Relaxed structures from a DFT study of these cases:
- an O vacancy with added 2 H near the interface of amorphous Al2O3 on amorphous InGa3Zn2O8
- an O vacancy near the interface of amorphous Al2O3 on amorphous InGa3Zn2O8

They can include metastable forms and reference structures, such as a clean host or a free molecule. Learned potentials proposed many of the starting structures, and made any amorphous part.

A periodic cell (Al52Ga30H2In10O157Zn20, charge +4), relaxed in r2SCAN:
271
Lattice="11 0 0 0 11 0 0 0 25.3497" pbc="T T T"
Ga 8.361 3.826 0.18
O 7.87 9.371 0.239
O 0.285 9.889 0.278
In 2.517 3.894 0.424
Zn 7.57 0.332 0.724
Zn 3.602 0.679 0.692
O 5.626 7.148 0.698
Ga 9.591 9.08 0.93
Ga 5.547 5.199 0.977
Ga 3.389 7.303 1.04
O 8.931 5.392 1.139
O 5.801 3.192 1.218
O 3.688 5.446 1.19
In 10.962 6.163 1.218
O 1.493 7.707 1.214
O 9.03 2.757 1.555
O 0.395 0.972 1.747
O 3.008 2.296 1.69
Zn 10.977 2.855 1.665
O 3.297 10.119 1.76
Zn 1.451 9.701 1.896
O 8.993 10.538 2.141
O 6.287 0.356 2.203
O 0.788 4.468 2.316
O 9.858 7.763 2.323
Ga 6.038 2.097 2.636
Zn 8.286 6.398 2.708
O 6.012 5.508 2.821
O 3.921 7.821 2.789
Ga 10.314 0.364 3.127
O 7.247 7.972 3.128
Zn 8.741 3.642 3.184
Ga 5.602 7.281 3.343
Ga 2.83 2.003 3.465
Ga 3.859 9.871 3.478
In 7.292 9.994 3.465
O 0.385 9.818 3.603
O 7.299 2.488 3.944
O 4.66 2.551 3.899
Zn 4.769 4.572 3.906
O 0.988 6.727 3.926
Ga 10.719 8.056 3.944
Ga 1.282 4.825 4.057
O 2.882 0.352 4.17
O 8.843 5.215 4.196
O 10.019 1.832 4.258
Zn 2.829 7.138 4.395
O 5.429 9.768 4.433
O 1.741 2.934 4.579
O 3.123 5.182 4.724
O 8.645 10.661 4.941
O 2.952 8.931 5.087
Zn 1.591 10.348 5.128
Ga 8.322 1.5 5.168
O 5.078 7.229 5.166
Ga 5.514 2.47 5.587
O 10.034 7.984 5.631
O 5.978 4.276 5.671
Zn 10.804 2.856 5.775
O 0.553 4.695 5.811
Ga 4.612 8.884 6.005
O 6.683 1.167 6.148
In 7.987 4.898 6.052
Zn 4.962 5.838 6.434
O 8.795 2.836 6.477
In 2.461 3.886 6.511
Zn 10.824 6.35 6.522
H 6.922 7.239 6.667
In 9.17 9.575 6.689
O 0.573 10.315 6.721
O 4.07 2.489 6.772
O 4.576 10.456 7.067
O 6.735 6.451 7.209
O 7.144 9.151 7.269
O 9.332 5.569 7.421
O 1.385 7.086 7.434
Ga 6.366 10.802 7.406
O 0.945 2.509 7.454
Zn 1.473 0.65 7.758
O 3.725 5.143 7.761
Ga 0.875 8.77 7.789
O 4.33 8.035 7.853
O 8.87 0.236 8.067
Ga 4.426 1.826 8.435
In 8.092 2.16 8.385
H 6.554 4.127 8.512
O 10.143 8.89 8.507
O 6.17 1.219 8.709
Zn 2.899 6.834 8.658
Ga 3.891 9.765 8.745
O 3.111 0.684 8.886
In 6.265 7.824 8.936
Ga 5.114 4.67 8.997
O 2.067 9.421 8.983
Ga 0.303 2.81 9.213
Zn 9.239 5.335 9.263
O 9.518 3.338 9.464
O 0.222 0.937 9.689
O 5.559 9.723 9.677
O 4.429 3.133 9.754
O 1.625 3.96 9.798
Ga 9.598 10.948 9.781
O 5.075 6.22 9.935
O 7.989 7.082 9.902
Ga 9.617 7.967 10.007
O 10.488 6.404 10.3
Zn 1.878 0.036 10.364
O 8.218 1.076 10.505
Zn 6.314 0.286 10.615
O 2.496 6.95 10.696
Ga 2.998 3.25 10.886
O 9.769 9.537 11.029
In 1.019 5.448 11.25
O 3.052 9.853 11.316
O 2.369 1.687 11.554
In 9.123 2.608 11.687
Ga 4.288 6.459 11.674
Zn 7.709 6.319 11.768
O 10.955 3.604 11.925
O 5.285 1.093 12.04
O 3.428 4.685 11.999
Ga 2.245 8.395 11.982
O 8.162 4.487 12.091
O 5.97 7.072 12.267
Zn 3.689 0.182 12.568
O 10.253 1.101 12.83
Ga 1.044 1.482 12.869
O 8.439 7.869 12.917
Ga 9.825 9.101 12.884
O 0.619 8.308 12.954
O 3.453 7.493 13.063
O 0.74 5.627 13.325
Ga 6.149 1.921 13.4
O 1.949 0.001 13.51
Ga 6.67 8.305 13.497
O 8 2.164 13.601
O 5.956 3.737 13.621
Al 0.06 4.058 13.661
Zn 4.086 4.209 13.742
O 6.541 10.099 13.741
Al 7.806 4.119 13.805
O 1.27 2.839 14.052
Al 0.747 7.071 14.284
O 9.731 10.039 14.451
Ga 9.429 0.96 14.601
O 9.547 4.065 14.561
O 7.498 5.633 14.756
Al 3.751 7.526 14.881
O 4.205 5.727 15.028
O 5.499 1.398 15.096
O 5.786 7.637 15.068
O 3.404 9.339 15.102
Al 2.026 10.474 15.166
O 2.094 6.833 15.34
O 10.344 7.298 15.283
Al 6.472 10.885 15.292
O 3.284 3.451 15.481
Al 5.887 5.807 15.608
Al 8.791 6.505 15.694
Al 1.468 2.522 15.835
O 8.066 0.405 15.891
O 10.55 1.919 15.881
Al 2.558 5.146 15.884
O 2.318 0.968 16.035
Al 9.981 9 15.951
Al 4.795 2.729 16.149
O 0.861 4.289 16.127
O 8.305 8.225 16.088
O 0.713 9.647 16.056
Al 9.879 3.598 16.375
O 5.855 4.14 16.449
O 5.788 9.835 16.508
Al 6.631 8.236 16.711
Al 4.121 9.407 16.731
O 8.166 2.895 16.935
O 9.047 5.212 16.919
O 4.116 7.687 16.996
O 6.73 6.391 17.163
Al 7.372 4.433 17.339
Al 8.053 1.237 17.464
O 4.381 1.973 17.649
O 2.705 5.322 17.629
O 2.968 10.22 17.669
O 1.613 2.53 17.803
Al 1.212 9.632 17.784
Al 2.764 1.051 17.919
Al 2.959 6.999 18.131
O 10.262 9.108 18.11
O 10.38 3.476 18.221
Al 1.257 4.337 18.216
O 6.622 0.648 18.324
O 1.491 7.97 18.269
O 6.93 8.559 18.449
O 9.436 0.814 18.491
O 0.969 0.199 18.611
Al 0 1.81 18.564
O 0.206 5.742 18.62
Al 7.325 6.849 18.907
Al 10.827 7.455 18.928
Al 9.536 5.044 18.954
O 7.585 4.797 19.068
O 9.082 6.872 19.105
Al 5.218 1.595 19.191
Al 6.476 10.1 19.343
Al 9.539 10.245 19.347
O 3.488 0.97 19.668
O 4.845 9.357 19.704
O 3.581 6.82 19.762
O 1.959 4.244 20.014
O 6.037 2.932 20.133
O 6.067 6.468 20.108
O 8.034 10.055 20.24
O 0.536 1.885 20.284
Al 1.074 0.142 20.485
Al 6.241 4.713 20.511
O 5.788 0.474 20.613
Al 4.972 7.813 20.647
O 2.236 9.752 20.62
O 9.837 4.695 20.688
Al 3.03 5.474 20.734
O 0.256 7.484 20.681
Al 3.912 10.539 20.684
O 10.537 10.276 20.778
Al 1.416 3.036 21.213
O 4.443 4.627 21.397
Al 6.636 1.825 21.477
Al 0.108 5.77 21.552
Al 1.834 8.188 21.554
O 6.322 8.572 21.673
O 1.872 6.288 21.814
O 3.683 8.147 21.925
Al 7.702 9.583 21.918
O 8.321 2.327 21.955
O 7.259 4.872 22.029
Al 8.912 4.149 22.13
O 2.773 2.437 22.243
O 1.103 0.369 22.287
O 0.557 4.028 22.37
O 4.017 10.922 22.502
Al 10.712 10.168 22.609
Al 4.205 3.394 22.663
O 9.185 9.053 22.733
O 5.694 2.453 22.846
O 9.878 6.033 22.786
O 7.19 0.097 22.863
O 0.904 8.805 23.044
Al 2.575 0.818 23.051
Al 8.531 1.355 23.458
Al 6.676 5.752 23.456
O 5.091 6.396 23.452
Al 4.289 7.925 23.537
Al 9.331 7.471 23.557
Al 5.47 10.82 23.553
O 10.033 0.474 23.876
O 9.342 3.727 23.901
Al 0.107 3.968 24.045
O 7.661 7.106 24.046
O 5.48 9.142 24.152
O 4.103 3.502 24.426
O 2.171 0.542 24.708
O 2.958 8.006 24.675
Al 5.753 2.61 24.768
O 6.691 4.554 24.815
Al 1.125 8.381 24.798
O 5.182 0.874 24.929
O 7.586 1.928 24.862
O 0.978 5.172 24.981
O 10.337 7.692 25.004
O 0.589 2.598 25.062
Al 6.676 8.192 25.079
Al 0.458 0.746 25.222

A periodic cell (Al52Ga30H2In10O157Zn20, charge +4), relaxed in r2SCAN:
271
Lattice="11 0 0 0 11 0 0 0 25.3497" pbc="T T T"
Ga 8.381 3.822 0.185
O 7.865 9.37 0.244
O 0.315 9.878 0.303
In 2.503 3.838 0.368
O 5.552 7.127 0.611
Zn 7.566 0.333 0.749
Zn 3.613 0.647 0.723
Ga 5.641 5.224 0.937
Ga 9.594 9.088 0.934
O 8.938 5.399 1.133
Ga 3.462 7.285 1.057
O 5.798 3.194 1.197
O 3.716 5.343 1.293
In 10.976 6.165 1.268
O 1.543 7.682 1.262
O 9.008 2.758 1.574
O 2.995 2.301 1.71
Zn 10.955 2.853 1.68
O 0.388 0.973 1.766
O 3.32 10.069 1.784
Zn 1.46 9.684 1.932
O 8.985 10.538 2.147
O 6.27 0.355 2.229
O 9.839 7.779 2.322
O 0.751 4.454 2.362
Ga 6.035 2.11 2.63
Zn 8.287 6.377 2.714
O 5.973 5.467 2.823
O 3.985 7.747 2.827
Zn 4.259 4.527 3.138
O 7.219 7.945 3.062
Ga 10.297 0.368 3.151
Zn 8.726 3.636 3.218
Ga 2.791 1.966 3.49
Ga 5.638 7.204 3.51
Ga 3.895 9.848 3.505
In 7.278 9.96 3.471
O 0.373 9.816 3.62
O 4.606 2.628 3.818
O 7.258 2.512 3.95
O 0.818 6.69 3.951
Ga 10.616 8.091 3.976
Ga 1.188 4.784 4.123
O 2.899 0.319 4.189
O 8.805 5.217 4.227
Zn 2.634 7.199 4.191
O 9.977 1.843 4.265
O 3.078 5.264 4.503
O 5.441 9.655 4.462
O 1.738 2.933 4.616
O 8.617 10.658 4.941
O 2.966 8.862 5.066
Ga 8.261 1.495 5.177
Zn 1.61 10.309 5.156
O 5.292 7.152 5.36
Ga 5.463 2.518 5.5
O 9.959 8.007 5.66
Zn 10.683 2.834 5.858
O 5.97 4.228 5.859
O 0.518 4.662 5.888
Zn 4.503 5.501 5.892
O 6.583 1.147 6.052
In 7.913 4.893 6.088
Ga 4.584 8.789 6.075
O 8.736 2.834 6.474
Zn 10.767 6.362 6.538
In 2.329 3.727 6.645
O 4.004 2.421 6.694
In 9.094 9.594 6.729
O 0.538 10.299 6.699
H 6.081 6.63 6.832
O 4.495 10.427 7.045
O 7.083 9.175 7.325
Ga 6.278 10.817 7.323
O 9.223 5.664 7.414
O 0.848 2.414 7.494
O 1.316 7.095 7.465
O 3.64 5.132 7.607
O 6.44 6.153 7.615
Zn 1.467 0.565 7.82
Ga 0.818 8.777 7.808
O 4.249 8.065 7.899
O 8.873 0.318 8.052
Ga 4.436 1.882 8.395
In 7.997 2.233 8.427
O 10.093 8.935 8.536
H 6.746 3.874 8.627
Zn 2.894 6.783 8.608
O 6.124 1.162 8.672
Ga 5.262 4.852 8.682
Ga 3.849 9.799 8.769
O 3.127 0.756 8.923
O 1.99 9.563 8.941
In 6.225 7.865 8.986
Ga 0.276 2.79 9.275
Zn 9.196 5.342 9.255
O 9.513 3.36 9.481
O 4.484 3.306 9.568
O 1.63 3.963 9.739
O 0.188 0.948 9.779
O 5.476 9.707 9.752
Ga 9.56 10.961 9.766
O 5.015 6.216 9.899
O 7.967 7.098 9.929
Ga 9.591 7.975 10.027
O 10.47 6.405 10.28
Zn 1.871 0.105 10.403
O 8.178 1.086 10.509
Zn 6.285 0.282 10.589
O 2.459 6.968 10.661
Ga 3.096 3.308 10.767
O 9.73 9.554 11.038
In 1.02 5.445 11.207
O 3.018 9.876 11.309
O 2.422 1.78 11.531
Ga 4.286 6.445 11.627
In 9.111 2.601 11.681
Zn 7.706 6.316 11.775
O 10.974 3.58 11.899
O 5.282 1.126 12.019
O 3.424 4.696 11.973
Ga 2.236 8.393 11.953
O 8.187 4.496 12.111
O 5.966 7.071 12.251
Zn 3.684 0.222 12.538
O 10.27 1.14 12.843
Ga 1.062 1.576 12.824
O 8.439 7.867 12.932
Ga 9.816 9.115 12.878
O 3.455 7.491 13.026
O 0.621 8.34 12.955
O 0.693 5.652 13.28
Ga 6.148 1.933 13.387
O 1.953 0.082 13.489
Ga 6.665 8.313 13.477
O 7.998 2.174 13.605
O 5.956 3.751 13.617
Al 0.042 4.079 13.628
Zn 4.076 4.214 13.717
O 6.544 10.108 13.728
Al 7.811 4.118 13.816
O 1.264 2.891 14.061
Al 0.738 7.08 14.26
O 9.731 10.052 14.445
Ga 9.446 0.975 14.598
O 9.555 4.071 14.566
O 7.503 5.635 14.762
Al 3.745 7.527 14.841
O 4.207 5.731 15.013
O 5.506 1.407 15.087
O 5.784 7.643 15.052
O 3.382 9.344 15.073
Al 2.011 10.497 15.129
O 2.092 6.825 15.306
O 10.349 7.309 15.28
Al 6.482 10.896 15.279
O 3.288 3.457 15.479
Al 5.886 5.813 15.599
Al 8.796 6.516 15.69
Al 1.469 2.531 15.835
O 8.075 0.413 15.888
O 10.562 1.928 15.89
Al 2.568 5.153 15.882
Al 9.981 9.011 15.937
O 2.321 0.972 16.032
O 0.712 9.667 16.048
Al 4.801 2.736 16.141
O 8.307 8.233 16.088
O 0.87 4.299 16.166
Al 9.892 3.608 16.378
O 5.861 4.147 16.444
O 5.784 9.845 16.488
Al 6.627 8.246 16.698
Al 4.114 9.417 16.694
O 8.176 2.903 16.935
O 9.057 5.223 16.919
O 4.117 7.701 16.982
O 6.73 6.4 17.158
Al 7.38 4.442 17.328
Al 8.064 1.242 17.461
O 4.393 1.978 17.643
O 2.717 5.337 17.628
O 2.98 10.226 17.665
O 1.622 2.528 17.811
Al 1.217 9.641 17.774
Al 2.775 1.056 17.916
Al 2.972 7.015 18.127
O 10.271 9.113 18.117
O 10.384 3.481 18.231
Al 1.262 4.344 18.201
O 6.633 0.647 18.323
O 1.498 7.978 18.264
O 6.931 8.568 18.439
O 9.443 0.82 18.498
O 0.976 0.199 18.621
Al 0.01 1.814 18.569
O 0.213 5.748 18.631
Al 7.33 6.859 18.897
Al 10.835 7.464 18.929
Al 9.542 5.047 18.96
O 7.593 4.8 19.061
O 9.087 6.878 19.111
Al 5.232 1.594 19.184
Al 6.487 10.102 19.343
Al 9.551 10.25 19.353
O 3.505 0.971 19.666
O 4.86 9.356 19.72
O 3.591 6.83 19.76
O 1.962 4.246 20.01
O 6.057 2.928 20.128
O 6.078 6.469 20.103
O 8.043 10.047 20.244
O 0.541 1.884 20.294
Al 1.078 0.141 20.495
Al 6.257 4.712 20.494
O 5.803 0.473 20.615
O 2.243 9.755 20.627
O 9.843 4.696 20.698
Al 3.039 5.474 20.718
O 0.266 7.488 20.685
Al 4.983 7.81 20.655
Al 3.918 10.541 20.685
O 10.541 10.275 20.792
Al 1.424 3.04 21.214
O 4.452 4.616 21.37
Al 6.647 1.822 21.472
Al 0.117 5.772 21.557
Al 1.846 8.19 21.56
O 6.339 8.555 21.683
O 1.886 6.288 21.807
O 3.69 8.15 21.932
Al 7.718 9.569 21.922
O 8.334 2.303 21.963
O 7.28 4.859 22.014
Al 8.919 4.113 22.122
O 2.781 2.437 22.245
O 1.109 0.367 22.302
O 0.573 4.03 22.38
O 4.022 10.926 22.504
Al 4.218 3.394 22.643
Al 10.728 10.16 22.624
O 9.201 9.046 22.748
O 5.705 2.449 22.844
O 9.915 6.038 22.814
O 7.197 0.077 22.875
Al 2.582 0.819 23.061
O 0.925 8.799 23.065
Al 6.703 5.757 23.427
O 5.109 6.374 23.393
Al 8.533 1.325 23.469
Al 4.298 7.895 23.537
Al 9.353 7.468 23.581
Al 5.471 10.81 23.555
O 10.041 0.46 23.902
O 9.347 3.726 23.9
Al 0.103 3.993 24.049
O 7.672 7.108 24.056
O 5.468 9.134 24.155
O 4.117 3.517 24.41
O 2.187 0.562 24.727
O 2.969 7.936 24.686
Al 5.757 2.594 24.759
O 6.722 4.564 24.798
Al 1.147 8.358 24.822
O 5.179 0.867 24.933
O 7.588 1.919 24.865
O 0.99 5.174 25.01
O 10.36 7.689 25.029
O 0.589 2.608 25.069
Al 6.671 8.196 25.075
Al 0.468 0.742 25.24

A periodic cell (Al52Ga30H2In10O157Zn20), relaxed in r2SCAN:
271
Lattice="11 0 0 0 11 0 0 0 25.3497" pbc="T T T"
Ga 8.377 3.87 0.191
O 7.87 9.358 0.203
O 0.293 9.876 0.241
In 2.525 3.899 0.427
Zn 7.577 0.318 0.694
Zn 3.612 0.682 0.682
O 5.65 7.182 0.762
Ga 9.595 9.061 0.892
Ga 5.56 5.217 0.961
Ga 3.423 7.326 1.002
O 8.945 5.434 1.114
O 3.702 5.463 1.145
O 5.802 3.182 1.208
In 10.972 6.164 1.206
O 1.507 7.701 1.17
O 9.049 2.776 1.528
O 0.422 0.945 1.694
O 3.022 2.298 1.687
Zn 10.991 2.829 1.67
O 3.317 10.105 1.725
Zn 1.471 9.683 1.855
O 9.008 10.515 2.093
O 6.31 0.355 2.18
O 0.82 4.456 2.289
O 9.879 7.766 2.3
Ga 6.064 2.097 2.632
Zn 8.3 6.38 2.721
O 6.035 5.496 2.799
O 3.921 7.821 2.768
Ga 10.341 0.329 3.069
Zn 8.805 3.616 3.202
O 7.28 7.968 3.154
Ga 5.619 7.282 3.284
Ga 2.867 2.006 3.467
Ga 3.861 9.851 3.451
In 7.316 9.995 3.452
O 0.418 9.803 3.566
O 4.69 2.537 3.911
O 7.336 2.481 3.907
Zn 4.839 4.573 3.941
O 1.029 6.746 3.87
Ga 10.738 8.051 3.926
Ga 1.315 4.844 4.024
O 2.888 0.34 4.136
O 10.066 1.819 4.117
O 8.854 5.209 4.199
Zn 2.876 7.132 4.409
O 5.444 9.766 4.381
O 1.755 2.925 4.566
O 3.145 5.169 4.667
O 8.694 10.657 4.905
Ga 8.379 1.499 5.125
O 5.077 7.212 5.115
O 2.987 8.939 5.075
Zn 1.609 10.331 5.111
Ga 5.529 2.466 5.624
O 10.055 8.004 5.609
Zn 10.878 2.856 5.68
O 5.989 4.277 5.664
O 0.589 4.728 5.763
Ga 4.684 8.894 5.976
O 6.722 1.169 6.107
In 8.043 4.821 6.089
O 8.991 2.817 6.309
In 2.477 3.927 6.492
Zn 5.01 5.868 6.466
Zn 10.832 6.359 6.518
H 6.999 7.252 6.639
In 9.154 9.585 6.693
O 0.583 10.31 6.704
O 4.071 2.505 6.783
O 4.646 10.468 7.032
O 6.775 6.476 7.179
O 7.114 9.147 7.208
O 1.011 2.541 7.438
O 9.367 5.586 7.437
O 1.399 7.085 7.417
Ga 6.456 10.859 7.439
Zn 1.46 0.673 7.702
O 3.65 5.213 7.718
O 4.351 8.032 7.773
Ga 0.878 8.763 7.771
O 8.703 0.235 8.093
In 8.021 2.403 8.35
Ga 4.389 1.826 8.457
H 6.382 4.442 8.534
O 10.139 8.837 8.462
Zn 2.879 6.907 8.718
Ga 3.925 9.78 8.672
O 3.067 0.648 8.845
O 6.061 1.146 8.77
In 6.229 7.831 8.897
Ga 4.964 4.754 9.023
O 2.13 9.314 8.963
Ga 0.368 2.778 9.196
Zn 9.241 5.232 9.252
O 0.207 0.874 9.621
O 9.673 3.323 9.616
O 4.346 3.162 9.749
O 5.496 9.662 9.733
Ga 9.497 0.007 9.795
O 1.616 3.974 9.867
O 4.831 6.348 9.936
O 7.905 7.136 9.922
Ga 9.561 7.962 9.969
Zn 1.829 10.959 10.303
O 10.358 6.382 10.367
Zn 6.302 0.281 10.608
O 8.187 1.021 10.665
O 2.342 6.922 10.781
Ga 2.97 3.259 10.941
O 9.771 9.522 11.007
In 0.881 5.405 11.304
O 2.961 9.84 11.346
O 2.345 1.653 11.523
In 9.159 2.627 11.697
Ga 4.233 6.467 11.725
Zn 7.713 6.31 11.751
Ga 2.173 8.374 12.007
O 5.266 1.075 12.079
O 10.977 3.597 12.116
O 8.148 4.484 12.127
O 3.468 4.67 12.054
O 5.95 6.994 12.325
Zn 3.646 0.185 12.541
O 10.251 1.053 12.838
Ga 1.028 1.464 12.847
O 8.419 7.863 12.935
Ga 9.792 9.118 12.864
O 0.575 8.324 13.014
O 3.442 7.534 13.094
Ga 6.167 1.886 13.421
O 0.761 5.646 13.387
Ga 6.654 8.27 13.509
O 1.945 10.994 13.54
O 8.011 2.143 13.646
O 5.971 3.701 13.684
Al 7.818 4.108 13.832
Zn 4.108 4.177 13.776
O 6.526 10.065 13.779
Al 0.166 4.067 13.883
O 1.367 2.757 14.049
Al 0.732 7.091 14.331
O 9.693 10.023 14.461
Ga 9.419 0.949 14.597
O 9.528 4.054 14.6
O 7.487 5.627 14.786
Al 3.748 7.537 14.906
O 4.191 5.726 15.042
O 5.508 1.38 15.134
O 5.771 7.627 15.1
O 3.411 9.338 15.159
Al 2.037 10.475 15.19
O 10.333 7.292 15.34
Al 6.463 10.859 15.323
O 2.093 6.863 15.375
O 3.303 3.448 15.521
Al 5.875 5.802 15.632
Al 8.774 6.502 15.729
Al 1.508 2.519 15.827
O 8.059 0.384 15.918
O 10.549 1.916 15.886
O 0.838 4.299 15.868
Al 2.537 5.151 15.869
Al 9.964 9.004 15.966
O 2.329 0.965 16.067
O 8.288 8.224 16.107
O 0.698 9.661 16.058
Al 4.805 2.716 16.177
Al 9.839 3.578 16.383
O 5.842 4.141 16.488
O 5.776 9.818 16.543
Al 6.624 8.226 16.747
Al 4.115 9.384 16.802
O 9.028 5.197 16.936
O 8.142 2.884 16.959
O 4.111 7.661 17.037
O 6.727 6.384 17.184
Al 7.362 4.433 17.37
Al 8.031 1.224 17.482
O 2.651 5.302 17.616
O 4.378 1.965 17.676
O 2.942 10.217 17.687
O 1.62 2.587 17.777
Al 1.193 9.635 17.792
Al 2.753 1.048 17.931
O 10.262 9.131 18.116
O 10.396 3.487 18.194
Al 2.926 6.978 18.15
O 1.475 7.97 18.248
O 6.609 0.631 18.338
Al 1.275 4.349 18.354
O 9.437 0.836 18.485
Al 10.998 1.823 18.538
O 6.931 8.55 18.477
O 0.968 0.234 18.585
O 0.205 5.745 18.586
Al 7.331 6.847 18.939
Al 9.547 5.07 18.951
Al 10.83 7.447 18.963
O 7.591 4.789 19.091
O 9.077 6.876 19.092
Al 5.213 1.571 19.219
Al 9.541 10.269 19.349
Al 6.463 10.075 19.393
O 4.801 9.365 19.633
O 3.468 0.959 19.686
O 3.542 6.807 19.776
O 6.046 2.917 20.134
O 1.981 4.255 20.068
O 6.041 6.448 20.093
O 8.049 10.104 20.231
O 0.556 1.916 20.252
Al 1.079 0.168 20.477
Al 6.23 4.705 20.525
O 5.788 0.467 20.624
Al 4.989 7.843 20.625
O 2.191 9.75 20.586
O 9.878 4.699 20.668
O 0.27 7.499 20.682
Al 3.87 10.483 20.675
Al 3.033 5.504 20.826
O 10.533 10.338 20.773
Al 1.411 3.036 21.243
O 4.459 4.611 21.396
Al 6.655 1.815 21.482
Al 0.136 5.823 21.538
Al 1.819 8.154 21.525
O 6.336 8.602 21.593
O 8.337 2.343 21.95
O 1.892 6.26 21.93
O 3.683 8.202 21.88
Al 7.699 9.577 21.891
O 7.271 4.879 22.026
Al 8.955 4.209 22.129
O 1.106 0.411 22.275
O 2.784 2.448 22.251
O 0.525 3.998 22.383
O 4.014 10.924 22.483
Al 10.719 10.176 22.586
Al 4.22 3.398 22.668
O 9.189 9.052 22.709
O 7.196 0.105 22.846
O 5.71 2.461 22.843
O 9.858 6.02 22.761
Al 2.586 0.822 23.04
O 0.912 8.829 23.024
Al 8.542 1.374 23.45
Al 6.652 5.759 23.443
O 5.081 6.389 23.455
Al 9.32 7.465 23.532
Al 4.292 7.911 23.48
Al 5.47 10.8 23.53
O 10.037 0.476 23.862
O 9.342 3.728 23.909
O 7.654 7.105 24.03
Al 0.107 3.956 24.054
O 5.464 9.137 24.146
O 4.11 3.485 24.428
O 2.968 8.015 24.636
O 2.187 0.533 24.692
Al 5.767 2.597 24.768
O 6.7 4.563 24.814
Al 1.137 8.375 24.762
O 5.186 0.864 24.904
O 7.587 1.918 24.852
O 0.608 2.587 25.05
O 0.98 5.165 24.976
O 10.344 7.685 24.966
Al 6.655 8.184 25.064
Al 0.473 0.736 25.194
